Relaxed structures: amorphous Ta71Al17Y12 oxide

A learned potential made each cell by melting and quenching, and DFT then relaxed it at 0 K.

A cell of the glass, with its volume free (Al5O71Ta23Y4), relaxed in r2SCAN+rVV10:
103
Lattice="11.4734 0 0 0 11.4734 0 0 0 11.4734" pbc="T T T"
O 3.428 3.853 0.213
O 8.139 8.663 0.204
Y 9.509 10.354 0.238
O 7.744 2.911 0.327
O 2.661 6.596 0.381
Ta 6.263 11.265 0.365
O 9.407 5.138 0.617
O 10.795 8.319 0.554
O 2.806 11.264 0.731
Ta 0.913 7.232 0.825
O 0.244 10.755 1.022
O 5.176 6 1.088
O 7.858 0.164 1.332
Ta 8.596 3.985 1.791
O 5.298 10.642 1.919
O 4.051 1.567 2.137
O 0.38 6.056 2.21
O 7.121 4.913 2.298
O 1.51 8.414 2.374
O 9.258 2.222 2.48
O 9.737 10.541 2.538
Ta 3.425 11.257 2.685
Ta 0.124 9.821 2.75
Ta 5.451 5.853 3.048
O 6.218 7.833 3.15
O 10.464 8.099 3.095
Ta 8.433 0.718 3.248
O 3.742 9.327 3.22
O 1.622 10.995 3.207
O 9.659 4.7 3.309
O 4.878 3.995 3.353
O 6.755 1.701 3.546
O 3.769 6.593 3.456
Ta 10.574 6.263 3.692
Al 2.709 7.965 3.722
Ta 5.654 9.51 3.722
O 7.294 10.459 3.673
Ta 4.909 2.198 3.878
O 4.561 0.1 4.197
Y 8.921 9.142 4.293
O 2.941 2.182 4.369
O 11.119 9.91 4.589
O 6.455 5.665 4.702
O 8.875 6.913 4.676
O 9.355 0.364 4.824
O 2.004 8.247 5.225
O 0.386 3.426 5.274
O 11.415 6.044 5.308
O 0.521 0.745 5.462
O 5.585 9.22 5.554
Ta 1.696 2.206 5.737
O 5.272 2.376 5.834
Ta 7.85 5.757 5.938
Al 11.007 4.582 6.221
Ta 10.894 10.885 6.236
O 9.232 4.546 6.256
O 9.039 9.789 6.411
Al 1.713 8.76 6.829
O 2.644 3.595 6.871
O 11.191 8.775 6.918
O 3.056 1.068 6.966
O 8.134 7.229 7.122
Al 5.148 9.672 7.186
O 1.141 10.519 7.208
O 6.461 5.251 7.278
O 3.403 9.534 7.395
Ta 4.935 1.736 7.545
O 5.299 11.418 7.6
O 10.227 0.444 7.727
O 0.673 2.177 7.721
Ta 9.504 8.408 7.69
Al 2.67 11.077 7.837
O 0.299 4.701 7.85
O 1.669 7.518 8.111
O 6.266 8.959 8.315
O 6.514 2.255 8.549
Ta 2.056 3.36 8.63
O 10.387 6.906 8.697
Ta 0.724 6.216 8.929
O 3.757 2.52 9.048
Ta 11.012 1.424 9.138
Ta 6.393 5.697 9.085
O 9.11 9.185 9.33
O 8.197 4.688 9.375
O 2.281 5.054 9.487
O 4.693 6.389 9.56
O 2.514 11.376 9.568
O 9.424 2.252 9.675
O 7.373 7.097 9.903
Ta 7.592 3.037 9.955
Ta 7.06 9.091 10.022
O 1.132 2.317 10.105
O 11.24 11.288 10.147
O 5.887 4.257 10.237
O 7.631 10.945 10.394
O 0.211 6.201 10.789
Y 9.404 6.91 10.889
O 1.632 8.782 10.926
O 5.54 9.654 10.969
Ta 1.482 10.57 10.988
O 5.49 1.262 11.089
Ta 4.031 5.506 11.196
Y 3.42 1.81 11.265

A cell of the glass, with its volume free (Al6O70Ta22Y4), relaxed in r2SCAN+rVV10:
102
Lattice="11.0953 0 0 0 11.0953 0 0 0 11.0953" pbc="T T T"
O 8.667 4.241 0.008
O 5.977 8.765 0.001
Ta 5.27 0.938 0.145
O 1.076 3.404 0.101
O 7.093 2.248 0.233
O 3.847 10.9 0.258
O 10.172 6.891 0.619
Al 1.079 1.627 0.773
O 2.095 8.669 0.862
O 9.162 10.498 0.99
O 5.975 4.361 1.12
Ta 2.312 4.283 1.194
O 1.775 6.115 1.25
O 1.209 10.917 1.203
O 4.306 7.133 1.291
Ta 7.563 3.694 1.726
O 2.484 2.252 1.791
Ta 5.939 8.135 1.78
O 5.143 1.732 1.92
O 10.806 1.935 1.901
O 7.784 7.961 2.041
O 8.61 5.242 2.348
Al 1.494 9.562 2.346
Y 10.917 6.155 2.413
Ta 9.383 0.483 2.484
O 8.273 1.964 2.457
O 3.692 4.259 2.707
O 5.545 9.556 2.846
O 0.873 4.186 2.892
O 6.07 6.426 2.992
Ta 3.911 2.29 3.232
O 0.235 8.579 3.17
Al 7.953 6.705 3.254
O 6.784 3.865 3.543
Ta 0.486 2.433 3.67
O 2.428 10.143 3.726
O 8.449 10.636 3.809
O 10.838 0.495 3.857
Ta 4.863 5.349 3.98
O 9.616 6.821 4.017
O 4.59 0.842 4.299
O 2.22 1.776 4.287
O 3.534 6.486 4.556
Y 6.351 10.601 4.597
O 4.702 3.397 4.663
O 7.361 7.447 4.862
O 10.454 2.742 5.022
Ta 10.59 8.211 4.979
O 7.437 1.663 5.212
Ta 2.985 11.075 5.255
Ta 6.717 3.352 5.42
O 5.896 5.383 5.577
O 1.065 7.561 5.59
Y 9.469 0.643 5.719
O 4.532 10.06 5.948
Al 2.63 6.909 6.001
O 8.148 4.45 6.081
O 10.241 9.662 6.08
Ta 7.77 6.347 6.292
O 9.462 7.238 6.544
O 7.533 10.448 6.496
O 2.177 10.084 6.609
O 3.118 1.527 6.663
O 2.055 5.42 6.712
O 5.659 2.864 6.97
O 3.435 7.832 7.226
O 10.561 0.945 7.597
Ta 3.738 9.59 7.805
Ta 4.284 2.135 7.941
O 6.902 6.783 7.852
O 5.093 0.335 8.005
Ta 6.943 10.822 8.197
O 7.427 1.554 8.367
O 0.92 3.348 8.367
Ta 2.039 4.808 8.422
Y 10.011 8.466 8.412
O 5.736 9.146 8.407
O 3.642 3.915 8.452
O 9.438 3.39 8.703
O 2.804 10.885 8.891
Ta 10.79 2.012 9.01
O 10.018 6.218 9.05
O 8.651 10.213 8.975
O 6.407 4.103 9.408
O 1.899 6.228 9.648
Ta 6.349 7.666 9.57
Ta 7.846 2.953 9.666
O 0.473 9.356 9.67
O 4.735 6.585 9.825
O 8.292 7.917 9.819
O 3.198 8.683 9.764
O 4.556 2.029 9.953
O 0.99 1.021 10.185
O 9.361 1.447 10.274
O 6.734 11.046 10.402
Ta 1.917 10.18 10.47
Al 5.46 5.038 10.64
Ta 8.989 6.174 10.55
Al 8.541 11.005 10.563
O 6.932 6.206 10.801
Ta 3.019 7.152 10.993
O 3.664 4.757 11.083

A cell of the glass, with its volume free (Al5O67Ta22Y3), relaxed in r2SCAN+rVV10:
97
Lattice="11.0088 0 0 0 11.0088 0 0 0 11.0088" pbc="T T T"
O 7.291 2.132 0.037
Ta 8.506 3.776 0.136
Ta 4.708 4.701 0.408
O 0.77 10.927 0.514
O 5.892 0.19 0.745
O 6.65 4.684 0.7
O 9.126 5.495 0.919
Al 6.061 1.852 1.314
O 4.618 2.891 1.284
O 3.123 10.598 1.332
Ta 7.161 6.69 1.437
O 0.713 7.465 1.37
Ta 4.784 9.769 1.411
Ta 1.547 9.327 1.529
O 5.184 6.313 1.554
O 1.406 2.402 1.68
O 3.181 4.824 1.662
O 8.758 7.951 1.808
O 3.369 8.208 1.866
O 6.281 8.42 2.049
O 8.762 3.001 2.05
Ta 10.362 6.458 2.176
O 10.803 9.638 2.242
Ta 2.877 3.072 2.561
O 8.563 0.015 2.842
O 0.295 5.083 2.907
O 6.565 1.873 2.979
O 7.593 5.91 3.064
Ta 3.914 6.7 3.135
Ta 9.231 9.267 3.164
O 3.785 1.604 3.314
O 5.342 10.326 3.301
Ta 8.618 1.855 3.454
O 1.875 9.538 3.491
O 2.21 6.623 3.805
O 10.066 7.367 3.807
Al 6.173 8.833 3.799
O 4.633 5.127 4.024
O 2.281 3.749 4.216
O 10.307 2.024 4.297
O 4.899 7.769 4.327
Ta 5.311 1.114 4.438
Al 1.272 5.252 4.494
O 7.762 8.764 4.491
Y 6.733 4.714 4.626
O 8.193 3.127 4.869
O 10.246 9.677 4.856
O 5.375 2.797 5.182
Ta 1.128 9.488 5.16
O 7.082 0.588 5.279
O 10.774 4.888 5.396
O 4.22 0.113 5.641
Ta 10.01 3.296 5.843
O 1.382 0.17 5.914
O 8.122 5.845 5.937
Y 3.837 4.145 6.022
Y 9.309 7.671 6.006
O 0.549 7.78 5.995
O 2.27 5.618 6.133
O 2.77 8.786 6.212
O 9.532 0.815 6.663
Al 2.029 7.198 6.74
O 0.507 2.61 6.853
O 5.907 4.753 6.951
Ta 7.664 10.991 7.03
Ta 4.048 10.016 7.172
O 8.905 3.804 7.27
O 5.934 10.176 7.322
Ta 0.227 0.812 7.354
O 3.466 2.575 7.385
O 8.536 9.346 7.445
Ta 7.554 5.197 7.679
O 0.405 9.828 7.906
O 7.445 7.026 8.146
O 4.266 8.263 8.154
O 3.111 0.073 8.328
O 10.019 7.366 8.319
O 7.6 1.123 8.446
O 1.854 7.29 8.51
Ta 3.812 2.061 9.085
Ta 0.328 8.461 9.11
O 0.116 1.116 9.195
O 5.247 1.003 9.441
Ta 8.287 8.387 9.35
O 8.035 4.507 9.492
O 4.601 3.688 9.778
Ta 3.496 7.842 9.78
O 7.425 9.941 9.866
Al 6.845 0.615 10.023
O 2.299 2.188 10.227
O 3.933 6.121 10.263
O 9.929 8.887 10.308
O 1.876 8.75 10.501
O 7.481 7.264 10.634
O 4.75 8.899 10.699
O 10.167 2.9 10.871
Ta 0.666 1.66 10.97

A cell of the glass, with its volume free (Al5O66Ta21Y4), relaxed in r2SCAN+rVV10:
96
Lattice="11.0493 0 0 0 11.0493 0 0 0 11.0493" pbc="T T T"
O 7.949 6.79 0.034
Ta 5.888 1.127 0.188
O 2.152 3.245 0.237
Ta 9.12 2.974 0.262
O 3.808 0.871 0.425
O 7.935 9.203 0.54
Ta 0.345 9.988 0.552
O 10.464 4.152 0.747
Ta 1.267 4.848 0.665
O 0.856 0.813 0.774
O 2.805 6.071 0.762
Al 8.211 10.882 0.953
O 5.797 2.67 1.276
O 3.821 8.924 1.337
Ta 4.337 6.914 1.417
O 9.78 10.673 1.719
Ta 2.22 1.616 1.788
Ta 7.851 7.609 1.812
O 6.81 0.363 1.864
O 8.749 2.163 1.879
O 1.084 9.135 2.033
O 5.164 5.297 2.111
O 6.105 7.736 2.315
O 3.492 2.937 2.519
O 8.635 6.024 2.544
O 1.107 5.231 2.556
O 2.652 0.126 2.848
O 0.977 2.608 2.802
Al 7.367 1.79 2.986
Ta 5.151 3.584 2.976
Ta 2.765 9.175 3.135
O 3.523 7.344 3.224
O 8.78 8.697 3.152
O 7.241 3.693 3.384
Ta 9.623 10.558 3.748
O 5.731 1.808 3.796
O 0.143 0.327 4.081
O 8.259 0.703 4.121
Ta 0.787 4.117 4.062
O 9.984 4.031 4.236
Ta 8.32 5.05 4.205
O 4.184 9.655 4.32
O 7.071 6.625 4.537
O 1.587 8.699 4.592
O 4.515 4.241 4.704
Y 5.098 7.634 4.872
O 6.765 9.27 5.017
O 1.091 5.708 5.147
Y 5.506 0.136 5.2
Ta 8.271 8.177 5.236
O 1.861 3.037 5.283
O 9.427 6.465 5.37
O 9.63 9.527 5.379
O 3.555 1.127 5.74
Y 1.394 0.702 5.769
Ta 1.687 7.292 5.928
Ta 3.846 3.021 6.03
O 7.861 4.533 6.039
O 3.411 6.866 6.066
O 5.574 2.446 6.653
O 7.962 7.682 7.003
O 5.113 8.548 6.965
O 1.733 9.893 7.033
O 10.8 0.977 7.204
Ta 8.648 5.812 7.183
O 6.062 11.016 7.506
O 3.272 3.747 7.601
O 10.222 4.977 7.729
O 0.992 7.233 7.661
Al 6.436 1.662 7.934
O 8.152 1.687 7.924
Ta 5.53 9.452 8.438
O 7.17 5.542 8.456
Ta 9.654 0.809 8.607
O 2.481 1.129 8.595
Al 0.046 6.197 8.676
Ta 1.893 10.472 8.772
O 9.554 7.068 8.861
O 8.83 10.071 8.901
O 3.732 9.664 9.127
O 6.799 8.312 9.217
O 5.602 1.894 9.475
Y 3.538 2.901 9.55
O 0.136 10.716 9.557
Ta 8.63 8.424 9.819
O 10.103 2.158 9.891
O 5.021 4.448 9.996
O 0.834 5.655 10.098
Ta 6.498 5.484 10.174
O 5.577 10.348 10.588
O 7.88 1.027 10.717
O 2.066 9.756 10.709
O 7.705 4.092 10.828
O 5.312 6.912 10.849
O 10.291 8.618 10.901
Al 3.835 10.067 11.008

A cell of the glass, with its volume free (Al5O71Ta23Y4), relaxed in r2SCAN+rVV10:
103
Lattice="11.1668 0 0 0 11.1668 0 0 0 11.1668" pbc="T T T"
O 4.583 5.419 0.052
Ta 3.524 0.744 0.472
O 1.5 0.262 0.695
O 7.255 3.726 0.735
O 9.335 8.341 0.741
O 5.369 1.29 0.781
Ta 11.026 3.176 0.816
Ta 9.786 6.507 1.04
O 2.425 7.062 1.011
O 5.03 8.386 1.079
O 9.891 4.446 1.424
Al 6.551 2.349 1.544
O 1.481 3.804 1.464
O 10.607 1.537 1.706
Ta 4.313 6.727 1.705
O 6.158 6.08 1.782
Y 6.032 10.429 1.89
O 3.146 1.94 2.086
O 7.725 1.141 2.154
O 3.768 10.671 2.215
Al 0.52 0.004 2.261
O 0.12 6.765 2.377
O 1.044 9.446 2.358
O 8.724 6.445 2.624
O 5.735 3.35 2.74
O 3.512 5.148 2.693
Ta 1.692 7.808 2.744
Al 9.292 1.206 2.905
Ta 2.595 3.586 3.016
O 3.577 7.702 3.176
Y 7.182 5.099 3.508
O 10.245 10.98 3.452
O 1.46 0.58 3.697
O 6.458 9.414 3.681
Ta 3.437 0.492 3.786
O 5.388 0.902 3.784
O 9.843 2.272 4.217
Y 10.077 6.948 4.333
O 1.315 3.769 4.352
O 3.473 2.421 4.485
Ta 5.492 2.679 4.572
O 7.387 3.039 4.64
O 1.185 7.46 4.589
O 5.112 4.649 4.837
O 6.579 6.806 4.767
O 8.853 8.631 4.791
O 9.045 5.061 4.987
O 3.677 10.426 5.161
Ta 11.145 0.277 5.282
Ta 7.089 8.747 5.265
Ta 9.12 3.299 5.629
O 3.368 6.452 5.776
O 0.492 9.887 5.849
Al 1.176 3.358 6.114
Ta 5.252 6.131 6.082
O 5.223 8.28 6.137
O 1.233 1.464 6.205
O 9.507 0.623 6.323
O 5.46 2.268 6.429
Ta 1.655 7.009 6.446
O 6.953 10.47 6.361
O 10.659 7.271 6.469
O 1.271 5.19 6.556
O 10.649 3.447 6.7
O 6.467 4.808 6.927
Ta 4.119 9.661 6.925
O 7.662 7.593 7.022
O 8.078 2.613 7.158
O 2.671 8.611 7.183
Ta 7.913 0.505 7.459
O 3.55 0.268 7.599
O 1.815 3.16 7.836
Ta 9.287 7.176 7.758
Ta 6.226 3.169 7.945
O 4.574 6.207 7.982
Ta 2.243 1.388 8.305
O 9.407 5.454 8.301
O 1.084 7 8.4
O 4.314 3.393 8.481
O 5.244 9.471 8.5
O 6.665 1.414 8.661
Y 0.293 4.671 8.658
O 8.582 10.645 8.807
O 0.88 0.339 8.971
Ta 4.128 5.061 9.347
O 9.501 8.278 9.271
O 6.257 4.438 9.524
O 2.311 5.229 9.719
O 3.58 7.693 9.959
O 2.977 1.686 10.074
O 11.031 3.126 10.168
O 6.314 7.182 10.19
Ta 1.663 7.277 10.213
Ta 5.2 8.698 10.223
O 1.097 9.013 10.406
Ta 8.811 9.553 10.494
Al 0.626 10.688 10.491
O 4.154 10.366 10.819
O 8.494 5.943 10.92
O 0.111 6.296 10.868
O 6.982 9.784 11.016
O 10.12 10.749 11.043
Ta 6.731 5.377 11.137

A cell of the glass, with its volume free (Al6O70Ta22Y4), relaxed in r2SCAN+rVV10:
102
Lattice="11.1037 0 0 0 11.1037 0 0 0 11.1037" pbc="T T T"
Al 9.806 5.615 0.101
O 3.294 3.022 0.348
O 8.135 6.013 0.542
O 8.888 2.236 0.596
Ta 3.2 9.504 0.654
O 1.298 9.068 0.847
O 5.302 10.124 0.842
O 4.997 5.364 0.855
O 3.153 0.343 1.05
O 0.565 1.386 1.203
O 6.12 1.772 1.181
Ta 5.14 3.524 1.424
O 10.217 8.196 1.371
Al 4.822 0.664 1.619
O 7.479 8.914 1.644
Al 10.006 1.45 1.664
O 10.39 5.517 1.755
Ta 2.128 2.118 1.899
O 3.547 8.737 2.263
O 4.104 2.304 2.489
O 1.223 3.642 2.503
O 9.536 0.05 2.606
Y 8.584 6.952 2.588
Ta 0.666 8.413 2.739
O 6.365 6.858 2.761
Y 5.637 8.976 2.931
O 6.09 4.135 2.988
O 1.534 6.909 3.143
O 5.117 0.054 3.21
O 9.821 2.489 3.188
Ta 10.549 4.293 3.222
O 2.1 1.145 3.53
O 8.76 4.933 3.712
O 3.667 5.234 3.697
O 10.223 7.901 3.822
O 1.227 9.73 3.922
Ta 5.357 5.823 3.976
Ta 9.324 0.597 4.398
O 7.308 1.134 4.431
O 4.838 7.589 4.747
Y 7.506 3.456 4.753
O 0.185 4.808 4.8
Ta 5.541 0.544 4.964
Ta 1.807 0.174 5.118
O 11.08 0.672 5.128
Y 2.047 5.801 5.061
O 6.262 9.836 5.066
O 8.98 10.073 5.107
O 3.644 10.399 5.145
O 5.179 2.461 5.198
O 8.019 7.596 5.334
Al 9.561 8.448 5.33
O 6.201 5.18 5.544
Al 3.875 8.746 5.688
O 9.082 2.093 5.812
O 2.323 7.95 5.804
O 2.599 1.632 6.09
O 3.144 4.407 6.43
Ta 6.851 8.604 6.479
O 10.669 8.387 6.617
Ta 3.974 2.832 6.731
O 8.175 4.146 6.883
O 5.185 0.62 6.956
O 1.484 10.334 7.091
O 4.845 8.957 7.164
Ta 1.235 8.253 7.399
O 6.306 7.037 7.534
Ta 9.502 2.548 7.571
O 10.89 3.817 7.644
Ta 6.658 5.069 7.588
O 0.803 6.356 7.56
O 7.863 9.496 7.578
O 5.563 3.596 7.68
O 10.573 1.029 7.961
O 3.027 7.539 8.229
O 3.615 2.129 8.526
Ta 4.651 0.166 8.732
Ta 0.872 0.065 8.938
O 8.182 2.257 8.902
Ta 0.393 5.082 8.933
Ta 4.718 7.768 8.886
O 7.626 5.237 9.205
O 5.091 5.828 9.207
O 0.854 8.957 9.159
O 2.021 4.431 9.416
O 5.628 9.704 9.367
O 2.945 10.709 9.41
O 1.353 1.676 9.685
O 5.646 1.237 9.807
Al 2.65 2.845 9.818
O 10.276 4.309 10.177
O 10.799 6.756 10.167
O 8.797 8.773 10.293
O 10.789 10.659 10.352
O 6.29 7.629 10.466
O 3.776 8.221 10.543
Ta 7.41 1.908 10.624
Ta 6.438 5.704 10.693
Ta 10.624 8.728 10.685
O 7.706 0.038 10.783
O 6.458 3.685 10.956
Ta 7.058 9.386 10.987
